Relaxed structures from a DFT study of P substituting for Ru at the coincidence interface of RuAl(110) with Ti-terminated TiN(111)

They can include metastable forms and reference structures, such as a clean host or a free molecule. Learned potentials proposed many of the starting structures, and made any amorphous part.

A slab (Al78N63PRu77Ti84, net moment 14.7 μB), relaxed in r2SCAN with the first 68 atoms held:
303
Lattice="-2.9827 8.4365 0 -17.8964 -4.2182 0 0 0 33.09" pbc="T T F"
N -14.542 -3.151 12.512
N -12.57 -0.913 12.497
N -15.535 -0.338 12.491
N -18.515 0.248 12.505
N -10.617 1.309 12.548
N -13.598 1.882 12.526
N -16.556 2.457 12.535
N -11.647 4.104 12.512
N -14.607 4.693 12.485
N -3.623 5.074 12.537
N -17.485 -2.55 12.551
N -9.612 -1.518 12.564
N -4.587 0.071 12.612
N -7.617 0.705 12.587
N -2.596 2.283 12.603
N -5.631 2.909 12.602
N -19.497 3.048 12.554
N -8.658 3.514 12.564
N -6.622 5.694 12.595
N -9.627 6.313 12.62
N -4.571 7.875 12.579
Ti -11.995 2.434 13.645
Ti -12.896 -2.577 13.671
Ti -15.791 -1.997 13.681
Ti -18.78 -1.41 13.663
Ti -7.98 -0.923 13.706
Ti -10.929 -0.317 13.71
Ti -13.887 0.222 13.735
Ti -16.855 0.752 13.744
Ti -19.837 1.321 13.712
Ti -8.972 1.828 13.741
Ti -14.958 3.036 13.662
Ti -3.946 3.429 13.73
Ti -17.883 3.623 13.701
Ti -20.792 4.231 13.72
Ti -12.997 5.222 13.688
Ti -4.922 6.165 13.694
Ti -7.95 6.827 13.738
Ti -2.849 0.608 13.771
Ti -5.904 1.201 13.764
Ti -7.011 4.033 13.758
Ti -10.038 4.619 13.76
Ru -15.47 -3.628 15.797
Ru -12.335 0.42 15.821
Ru -9.36 0.365 15.821
Ru -15.378 0.53 15.838
Ru -18.414 0.641 15.845
Ru -15.34 4.634 15.788
Ru -6.486 0.363 15.936
Ru -0.652 0.641 15.897
Ru -12.19 4.625 15.875
Ru -6.302 4.822 15.922
Ru -3.452 4.836 15.864
Al -13.932 -1.593 16.047
Ru -3.638 0.549 16
Ru -9.165 4.659 15.965
Al -10.859 -1.746 16.077
Al -17.003 -1.483 16.068
Al -13.752 2.548 16.07
Al -10.732 2.527 16.069
Al -7.798 2.546 16.138
Al -16.845 2.63 16.089
Al -2.088 2.718 16.123
Al -19.919 2.755 16.115
Al -7.808 -1.767 16.24
Al -4.996 2.647 16.172
Al -4.99 6.977 16.248
Al -7.888 6.814 16.363
Ti -17.89 -4.203 6.531
Ti -12.9 -2.586 6.501
Ti -15.892 -1.992 6.508
Ti -18.881 -1.392 6.531
Ti -7.922 -0.964 6.541
Ti -10.908 -0.364 6.515
Ti -13.898 0.226 6.502
Ti -16.889 0.818 6.509
Ti -19.877 1.419 6.529
Ti -8.919 1.845 6.539
Ti -11.9 2.445 6.516
Ti -14.89 3.04 6.504
Ti -17.882 3.633 6.511
Ti -9.914 4.658 6.541
Ti -12.895 5.257 6.517
Ti -4.96 6.248 6.55
Ti -2.974 0.623 6.551
Ti -5.944 1.236 6.555
Ti -3.969 3.437 6.551
Ti -6.941 4.049 6.556
Ti -7.931 6.863 6.556
N -16.224 -3.674 7.629
N -11.242 -2.048 7.624
N -14.229 -1.455 7.616
N -17.217 -0.861 7.63
N -9.254 0.165 7.648
N -12.239 0.762 7.623
N -15.227 1.354 7.615
N -18.213 1.952 7.63
N -10.25 2.979 7.647
N -13.234 3.574 7.622
N -16.222 4.166 7.616
N -11.243 5.792 7.648
N -6.275 -0.438 7.675
N -1.311 1.149 7.657
N -4.291 1.76 7.676
N -7.27 2.373 7.672
N -2.307 3.96 7.654
N -5.289 4.572 7.675
N -8.266 5.185 7.672
N -3.3 6.775 7.656
N -6.281 7.387 7.677
Ti -14.565 -3.139 8.823
Ti -17.542 -2.546 8.846
Ti -9.59 -1.515 8.846
Ti -12.573 -0.921 8.824
Ti -15.559 -0.326 8.828
Ti -18.543 0.272 8.846
Ti -10.585 1.294 8.848
Ti -13.571 1.888 8.825
Ti -16.552 2.481 8.828
Ti -19.532 3.083 8.848
Ti -14.569 4.705 8.827
Ti -4.623 0.086 8.899
Ti -7.605 0.695 8.877
Ti -2.628 2.278 8.875
Ti -5.613 2.891 8.89
Ti -8.599 3.507 8.881
Ti -11.586 4.111 8.85
Ti -3.628 5.094 8.871
Ti -6.613 5.707 8.886
Ti -9.594 6.317 8.874
Ti -4.621 7.908 8.875
N -12.906 -2.599 10.072
N -15.878 -2.01 10.081
N -18.864 -1.41 10.103
N -7.937 -0.978 10.125
N -10.921 -0.377 10.089
N -13.901 0.212 10.071
N -2.961 0.61 10.137
N -16.877 0.803 10.078
N -5.95 1.226 10.148
N -19.859 1.403 10.101
N -8.936 1.835 10.119
N -11.922 2.431 10.083
N -14.905 3.019 10.069
N -3.962 3.416 10.127
N -17.876 3.614 10.081
N -6.954 4.036 10.137
N -20.851 4.217 10.106
N -9.934 4.65 10.119
N -12.913 5.249 10.086
N -4.95 6.236 10.129
N -7.938 6.85 10.146
Ti -16.206 -3.687 11.35
Ti -11.242 -2.051 11.326
Ti -14.215 -1.461 11.312
Ti -17.205 -0.879 11.325
Ti -12.26 0.762 11.334
Ti -15.223 1.345 11.343
Ti -10.279 2.971 11.347
Ti -13.266 3.564 11.31
Ti -16.226 4.158 11.315
Ti -6.28 -0.448 11.389
Ti -9.279 0.17 11.362
Ti -1.287 1.131 11.378
Ti -4.27 1.754 11.418
Ti -18.197 1.917 11.35
Ti -7.277 2.361 11.392
Ti -2.309 3.938 11.36
Ti -5.303 4.562 11.386
Ti -8.296 5.195 11.407
Ti -11.267 5.785 11.373
Ti -3.272 6.752 11.365
Ti -6.266 7.378 11.399
Al -16.867 4.733 18.047
Al -16.9 -3.651 18.088
Ru -15.395 -1.579 18.086
Ru -12.378 -1.639 18.079
Ru -18.389 -1.537 18.136
Al -10.866 0.449 18.072
Al -16.878 0.544 18.071
Al -13.86 0.483 18.06
Ru -15.347 2.604 18.092
Ru -12.338 2.561 18.106
Ru -9.366 2.567 18.144
Ru -18.371 2.664 18.111
Al -13.844 4.674 18.06
Al -10.839 4.657 18.15
Al -1.975 4.784 18.099
Ru -9.386 -1.672 18.153
Al -7.917 0.463 18.155
Al -4.97 0.512 18.223
Al -1.992 0.569 18.171
Ru -6.416 2.605 18.189
Ru -3.461 2.654 18.175
Al -7.853 4.699 18.211
Al -4.914 4.751 18.17
Ru -3.457 6.901 18.181
Ru -9.394 6.784 18.279
Ru -6.409 6.864 18.282
Al -16.859 -1.582 20.234
Al -13.877 -1.605 20.21
Al -10.903 -1.625 20.241
Ru -18.357 0.531 20.216
Ru -15.366 0.507 20.194
Ru -12.376 0.486 20.201
Ru -9.407 0.479 20.243
Ru -0.457 0.542 20.246
Al -19.851 2.644 20.248
Al -16.853 2.625 20.209
Al -13.868 2.598 20.21
Al -10.869 2.591 20.237
Ru -18.352 4.744 20.2
Ru -15.365 4.717 20.187
Ru -12.383 4.694 20.224
Al -7.93 -1.627 20.317
Ru -6.435 0.495 20.292
Ru -3.44 0.526 20.295
Al -7.914 2.599 20.299
Al -4.934 2.622 20.303
Al -1.954 2.64 20.274
Ru -9.39 4.701 20.282
Ru -6.404 4.725 20.297
Ru -3.433 4.747 20.26
Al -4.908 6.854 20.344
Al -7.901 6.831 20.364
Al -16.846 -3.69 22.341
Ru -15.358 -1.587 22.346
Al -16.85 0.51 22.315
Al -13.874 0.503 22.313
Al -10.904 0.488 22.345
Ru -18.371 2.619 22.317
Ru -15.365 2.613 22.324
Ru -12.358 2.609 22.314
Al -16.855 4.724 22.313
Al -13.887 4.715 22.321
Ru -18.344 -1.593 22.36
Ru -12.394 -1.62 22.351
Ru -9.418 -1.614 22.378
Al -7.928 0.498 22.378
Al -4.932 0.506 22.391
Al -1.933 0.517 22.376
Ru -9.413 2.609 22.402
Ru -6.426 2.614 22.418
Ru -3.441 2.618 22.396
Al -10.9 4.723 22.359
Al -7.91 4.722 22.393
Al -4.913 4.731 22.39
Al -1.94 4.724 22.354
Ru -9.405 6.83 22.418
Ru -6.406 6.838 22.439
Ru -3.413 6.845 22.415
Al -16.923 2.614 24.321
Al -13.808 2.615 24.319
Al -16.837 -1.604 24.449
Ru -18.328 0.501 24.442
Ru -12.408 0.507 24.44
Ru -18.326 4.724 24.439
Ru -12.405 4.727 24.446
Al -13.876 -1.604 24.463
Al -10.919 -1.602 24.463
Al -7.925 -1.598 24.483
Ru -9.42 0.508 24.462
Ru -6.425 0.511 24.479
Ru -3.431 0.506 24.479
Ru -0.436 0.508 24.46
Ru -15.368 0.575 24.483
Al -19.793 2.614 24.519
Al -10.936 2.616 24.512
Al -7.931 2.619 24.526
Al -4.922 2.618 24.512
Al -1.934 2.611 24.466
Ru -15.366 4.652 24.489
Ru -9.419 4.724 24.472
Ru -6.416 4.723 24.484
Ru -3.416 4.722 24.473
Al -7.915 6.831 24.524
Al -4.902 6.83 24.537
P -15.367 2.618 26.361
Al -16.811 -3.769 26.546
Al -16.903 0.374 26.526
Al -13.873 0.382 26.534
Al -10.94 0.562 26.546
Al -10.957 4.712 26.545
Al -1.878 4.74 26.544
Al -16.865 4.85 26.537
Al -13.832 4.858 26.53
Ru -18.361 -1.668 26.553
Ru -15.402 -1.617 26.563
Ru -12.357 -1.588 26.57
Ru -9.393 -1.54 26.565
Al -4.927 0.505 26.565
Al -1.936 0.455 26.557
Al -7.919 0.553 26.557
Ru -18.111 2.614 26.569
Ru -12.618 2.615 26.567
Ru -9.465 2.633 26.594
Ru -6.418 2.632 26.598
Ru -3.399 2.613 26.577
Al -7.936 4.725 26.562
Al -4.898 4.726 26.564
Ru -9.437 6.837 26.585
Ru -6.417 6.817 26.603
Ru -3.368 6.817 26.598

A slab (Al78N63PRu77Ti84, net moment 14.7 μB), relaxed in r2SCAN with the first 68 atoms held:
303
Lattice="-2.9827 8.4365 0 -17.8964 -4.2182 0 0 0 33.09" pbc="T T F"
N -14.542 -3.151 12.512
N -12.57 -0.913 12.497
N -15.535 -0.338 12.491
N -18.515 0.248 12.505
N -10.617 1.309 12.548
N -13.598 1.882 12.526
N -16.556 2.457 12.535
N -11.647 4.104 12.512
N -14.607 4.693 12.485
N -3.623 5.074 12.537
N -17.485 -2.55 12.551
N -9.612 -1.518 12.564
N -4.587 0.071 12.612
N -7.617 0.705 12.587
N -2.596 2.283 12.603
N -5.631 2.909 12.602
N -19.497 3.048 12.554
N -8.658 3.514 12.564
N -6.622 5.694 12.595
N -9.627 6.313 12.62
N -4.571 7.875 12.579
Ti -11.995 2.434 13.645
Ti -12.896 -2.577 13.671
Ti -15.791 -1.997 13.681
Ti -18.78 -1.41 13.663
Ti -7.98 -0.923 13.706
Ti -10.929 -0.317 13.71
Ti -13.887 0.222 13.735
Ti -16.855 0.752 13.744
Ti -19.837 1.321 13.712
Ti -8.972 1.828 13.741
Ti -14.958 3.036 13.662
Ti -3.946 3.429 13.73
Ti -17.883 3.623 13.701
Ti -20.792 4.231 13.72
Ti -12.997 5.222 13.688
Ti -4.922 6.165 13.694
Ti -7.95 6.827 13.738
Ti -2.849 0.608 13.771
Ti -5.904 1.201 13.764
Ti -7.011 4.033 13.758
Ti -10.038 4.619 13.76
Ru -15.47 -3.628 15.797
Ru -12.335 0.42 15.821
Ru -9.36 0.365 15.821
Ru -15.378 0.53 15.838
Ru -18.414 0.641 15.845
Ru -15.34 4.634 15.788
Ru -6.486 0.363 15.936
Ru -0.652 0.641 15.897
Ru -12.19 4.625 15.875
Ru -6.302 4.822 15.922
Ru -3.452 4.836 15.864
Al -13.932 -1.593 16.047
Ru -3.638 0.549 16
Ru -9.165 4.659 15.965
Al -10.859 -1.746 16.077
Al -17.003 -1.483 16.068
Al -13.752 2.548 16.07
Al -10.732 2.527 16.069
Al -7.798 2.546 16.138
Al -16.845 2.63 16.089
Al -2.088 2.718 16.123
Al -19.919 2.755 16.115
Al -7.808 -1.767 16.24
Al -4.996 2.647 16.172
Al -4.99 6.977 16.248
Al -7.888 6.814 16.363
Ti -17.89 -4.203 6.531
Ti -12.9 -2.586 6.501
Ti -15.892 -1.993 6.508
Ti -18.882 -1.392 6.532
Ti -7.923 -0.965 6.541
Ti -10.908 -0.364 6.516
Ti -13.898 0.226 6.502
Ti -16.889 0.818 6.509
Ti -19.877 1.419 6.529
Ti -8.919 1.845 6.539
Ti -11.9 2.445 6.517
Ti -14.89 3.04 6.505
Ti -17.882 3.633 6.511
Ti -9.914 4.658 6.541
Ti -12.895 5.257 6.517
Ti -2.974 0.623 6.551
Ti -5.944 1.236 6.555
Ti -3.969 3.437 6.552
Ti -6.941 4.049 6.556
Ti -4.96 6.248 6.55
Ti -7.932 6.863 6.556
N -16.224 -3.674 7.629
N -11.242 -2.048 7.624
N -14.23 -1.455 7.617
N -17.218 -0.861 7.63
N -9.254 0.165 7.649
N -12.239 0.762 7.623
N -15.228 1.354 7.616
N -18.214 1.951 7.63
N -10.25 2.979 7.647
N -13.235 3.574 7.622
N -16.222 4.166 7.616
N -11.243 5.792 7.648
N -6.275 -0.438 7.675
N -1.311 1.149 7.657
N -4.291 1.76 7.677
N -7.271 2.373 7.673
N -2.307 3.96 7.654
N -5.289 4.572 7.675
N -8.266 5.185 7.672
N -3.3 6.775 7.656
N -6.281 7.387 7.677
Ti -14.565 -3.139 8.823
Ti -17.542 -2.546 8.846
Ti -9.59 -1.515 8.846
Ti -12.573 -0.921 8.824
Ti -15.559 -0.326 8.828
Ti -18.543 0.272 8.846
Ti -10.586 1.294 8.848
Ti -13.571 1.888 8.825
Ti -16.552 2.481 8.829
Ti -19.532 3.083 8.848
Ti -14.569 4.705 8.827
Ti -4.623 0.086 8.899
Ti -7.605 0.695 8.877
Ti -2.628 2.278 8.875
Ti -5.613 2.891 8.89
Ti -8.599 3.507 8.881
Ti -11.586 4.111 8.851
Ti -3.628 5.094 8.871
Ti -6.613 5.707 8.886
Ti -9.594 6.317 8.874
Ti -4.621 7.908 8.876
N -12.906 -2.599 10.072
N -15.878 -2.01 10.081
N -18.864 -1.41 10.103
N -7.937 -0.978 10.125
N -10.921 -0.377 10.089
N -13.901 0.212 10.072
N -2.961 0.61 10.137
N -16.877 0.803 10.078
N -5.95 1.226 10.148
N -19.859 1.403 10.101
N -8.936 1.835 10.119
N -11.922 2.431 10.083
N -14.906 3.019 10.069
N -3.962 3.416 10.127
N -17.876 3.614 10.082
N -6.954 4.036 10.138
N -20.852 4.217 10.106
N -9.935 4.65 10.119
N -12.913 5.249 10.086
N -4.951 6.236 10.129
N -7.938 6.85 10.146
Ti -16.206 -3.686 11.35
Ti -11.242 -2.051 11.326
Ti -14.215 -1.462 11.313
Ti -17.205 -0.879 11.325
Ti -12.261 0.762 11.333
Ti -15.223 1.345 11.343
Ti -10.279 2.971 11.347
Ti -13.266 3.564 11.31
Ti -16.227 4.158 11.315
Ti -6.28 -0.448 11.389
Ti -9.279 0.17 11.362
Ti -1.287 1.132 11.378
Ti -4.27 1.754 11.418
Ti -18.197 1.917 11.35
Ti -7.278 2.361 11.392
Ti -2.309 3.938 11.36
Ti -5.303 4.562 11.386
Ti -8.296 5.195 11.407
Ti -11.267 5.785 11.374
Ti -3.272 6.752 11.365
Ti -6.266 7.378 11.399
Al -16.869 4.732 18.046
Al -16.901 -3.652 18.088
Ru -9.387 -1.672 18.147
Ru -15.398 -1.577 18.087
Ru -12.378 -1.64 18.08
Ru -18.388 -1.536 18.138
Al -10.867 0.45 18.072
Al -16.879 0.546 18.073
Al -13.861 0.484 18.061
Ru -15.348 2.603 18.098
Ru -12.339 2.56 18.105
Ru -9.369 2.569 18.143
Ru -18.372 2.662 18.114
Al -13.843 4.672 18.061
Al -1.973 4.785 18.1
Al -7.919 0.466 18.153
Al -4.968 0.514 18.222
Al -1.99 0.57 18.172
Ru -6.416 2.606 18.187
Ru -3.459 2.656 18.176
Al -10.842 4.656 18.151
Al -7.854 4.699 18.21
Al -4.912 4.752 18.168
Ru -3.456 6.901 18.185
Ru -9.394 6.783 18.277
Ru -6.407 6.864 18.278
Al -16.861 -1.583 20.24
Al -13.891 -1.606 20.192
Al -10.896 -1.628 20.23
Ru -18.355 0.531 20.222
Ru -15.368 0.509 20.201
Ru -12.379 0.485 20.202
Ru -9.41 0.481 20.237
Ru -0.455 0.541 20.25
Al -16.858 2.623 20.218
Al -13.861 2.597 20.223
Ru -18.355 4.74 20.202
Ru -15.368 4.712 20.188
Ru -12.384 4.689 20.224
Al -7.935 -1.629 20.306
Ru -6.433 0.494 20.286
Ru -3.439 0.529 20.294
Al -19.844 2.642 20.267
Al -10.883 2.591 20.256
Al -7.916 2.598 20.293
Al -4.928 2.623 20.301
Al -1.948 2.642 20.277
Ru -9.393 4.698 20.279
Ru -6.402 4.724 20.294
Ru -3.431 4.75 20.261
Al -7.89 6.83 20.346
Al -4.915 6.855 20.343
Al -16.85 -3.699 22.342
Ru -12.419 -1.615 22.305
Al -16.853 0.511 22.324
Al -13.87 0.511 22.32
Al -10.899 0.494 22.341
Ru -15.367 2.61 22.333
Al -16.86 4.714 22.314
Al -13.878 4.711 22.32
Ru -18.34 -1.591 22.377
Ru -15.357 -1.599 22.356
Ru -9.416 -1.618 22.368
Al -7.932 0.498 22.372
Al -4.932 0.516 22.389
Al -1.939 0.52 22.378
Ru -18.351 2.619 22.355
Ru -12.382 2.614 22.36
Ru -9.411 2.594 22.393
Ru -6.422 2.616 22.401
Ru -3.429 2.627 22.396
Al -10.903 4.711 22.359
Al -7.915 4.713 22.391
Al -4.919 4.733 22.387
Al -1.939 4.734 22.355
Ru -9.385 6.83 22.378
Ru -6.419 6.84 22.443
Ru -3.428 6.847 22.409
Al -10.982 -1.613 24.333
Al -7.852 -1.607 24.37
Ru -18.342 0.504 24.444
Ru -15.36 0.501 24.426
Ru -12.376 0.498 24.442
Al -16.853 2.607 24.436
Al -13.867 2.607 24.445
Ru -18.335 4.723 24.434
Ru -15.361 4.71 24.427
Al -16.837 -1.607 24.486
Al -13.846 -1.609 24.487
Ru -9.41 0.425 24.526
Ru -6.437 0.513 24.479
Ru -3.442 0.515 24.48
Ru -0.443 0.513 24.46
Al -19.826 2.621 24.491
Al -10.902 2.609 24.489
Al -7.931 2.615 24.493
Al -4.927 2.624 24.488
Al -1.939 2.617 24.491
Ru -9.427 4.722 24.478
Ru -6.423 4.729 24.483
Ru -3.426 4.732 24.471
Ru -12.398 4.784 24.505
Al -7.949 6.836 24.547
Al -4.931 6.842 24.537
P -9.429 -1.604 26.387
Al -16.824 -3.713 26.538
Al -13.852 0.449 26.532
Al -16.855 0.455 26.526
Ru -15.396 2.548 26.537
Al -13.945 4.589 26.526
Al -16.81 4.741 26.523
Al -1.926 4.727 26.548
Ru -18.34 -1.619 26.572
Ru -15.314 -1.621 26.565
Ru -12.173 -1.61 26.566
Al -4.973 0.495 26.562
Al -1.95 0.502 26.557
Al -10.921 0.632 26.552
Al -7.862 0.643 26.558
Ru -18.308 2.613 26.554
Ru -12.437 2.597 26.574
Ru -9.378 2.63 26.598
Ru -3.448 2.62 26.578
Ru -6.394 2.682 26.582
Al -10.902 4.601 26.557
Al -7.945 4.777 26.57
Al -4.911 4.774 26.562
Ru -9.626 6.833 26.603
Ru -6.467 6.852 26.609
Ru -3.416 6.852 26.592
